Relaxed structures from a DFT study of the Σ19 (116)[1-10] symmetric tilt grain boundary in CsCl-type NiAl

They can include metastable forms and reference structures, such as a clean host or a free molecule. Learned potentials proposed many of the starting structures, and made any amorphous part.

The cleaved cell (52 Al and 52 Ni atoms), relaxed in r2SCAN:
104
Lattice="4.05 0 0 0 12.4828 0 0 0 37.7367" pbc="T T F"
Al 0.001 9.038 6.376
Al 2.026 7.108 6.813
Ni 0.001 11.238 7.328
Ni 2.026 9.439 7.602
Al 2.026 3.227 7.722
Al 0.001 1.172 8.041
Ni 0.001 7.365 8.089
Al 2.026 11.749 8.443
Ni 2.026 5.471 8.562
Ni 0.001 3.46 8.952
Al 0.001 9.678 9.072
Ni 2.026 1.526 9.479
Al 2.026 7.771 9.499
Al 0.001 5.754 9.897
Ni 0.001 12.031 9.922
Al 2.026 3.821 10.423
Ni 2.026 10.087 10.407
Al 0.001 1.865 10.854
Ni 0.001 8.074 10.922
Ni 2.026 6.116 11.321
Al 2.026 12.374 11.316
Ni 0.001 4.17 11.811
Al 0.001 10.389 11.812
Ni 2.026 2.179 12.298
Al 2.026 8.438 12.275
Ni 0.001 0.204 12.71
Al 0.001 6.46 12.722
Al 2.026 4.467 13.201
Ni 2.026 10.748 13.191
Al 0.001 2.505 13.651
Ni 0.001 8.738 13.709
Al 2.026 0.54 14.125
Ni 2.026 6.775 14.1
Ni 0.001 4.881 14.542
Al 0.001 11.065 14.608
Al 2.026 9.055 15.037
Ni 2.026 2.757 15.073
Ni 0.001 0.844 15.548
Al 0.001 7.108 15.616
Al 2.026 5.202 15.932
Ni 2.026 11.526 16.003
Al 0.001 3.168 16.289
Ni 0.001 9.388 16.347
Ni 2.026 7.314 17.134
Al 2.026 1.199 17.334
Ni 0.001 5.462 17.458
Al 0.001 11.77 17.474
Ni 2.026 3.556 17.553
Al 2.026 9.703 17.579
Al 0.001 3.432 18.837
Ni 0.001 9.776 18.846
Al 2.026 5.499 18.966
Ni 2.026 11.701 18.97
Al 0.001 7.412 19.145
Ni 0.001 1.046 19.352
Ni 2.026 3.029 20.025
Al 2.026 9.362 20.124
Ni 0.001 5.246 20.423
Al 0.001 11.385 20.51
Al 2.026 0.792 20.86
Ni 2.026 7.033 20.898
Ni 0.001 8.955 21.341
Al 0.001 2.751 21.386
Al 2.026 4.741 21.793
Ni 2.026 11.041 21.923
Al 0.001 6.726 22.311
Ni 0.001 0.468 22.363
Ni 2.026 2.436 22.726
Al 2.026 8.681 22.785
Ni 0.001 4.426 23.234
Al 0.001 10.639 23.252
Al 2.026 0.165 23.741
Ni 2.026 6.364 23.709
Al 0.001 2.121 24.174
Ni 0.001 8.352 24.165
Al 2.026 4.07 24.621
Ni 2.026 10.337 24.652
Al 0.001 6.053 25.097
Ni 0.001 12.292 25.129
Ni 2.026 1.787 25.585
Al 2.026 8.032 25.563
Ni 0.001 3.744 26.032
Al 0.001 9.99 26.05
Ni 2.026 5.723 26.468
Al 2.026 11.964 26.53
Ni 0.001 7.716 26.946
Al 0.001 1.442 26.987
Al 2.026 3.428 27.446
Ni 2.026 9.68 27.441
Al 0.001 5.394 27.863
Ni 0.001 11.61 27.875
Al 2.026 7.345 28.341
Ni 2.026 1.098 28.369
Ni 0.001 3.101 28.781
Al 0.001 9.356 28.942
Ni 2.026 5.12 29.266
Al 2.026 11.248 29.443
Ni 0.001 6.973 29.65
Al 0.001 0.672 29.774
Ni 2.026 8.857 30.07
Al 2.026 2.898 30.259
Al 0.001 4.752 30.639
Ni 2.026 0.703 31.003
Ni 0.001 2.392 31.361
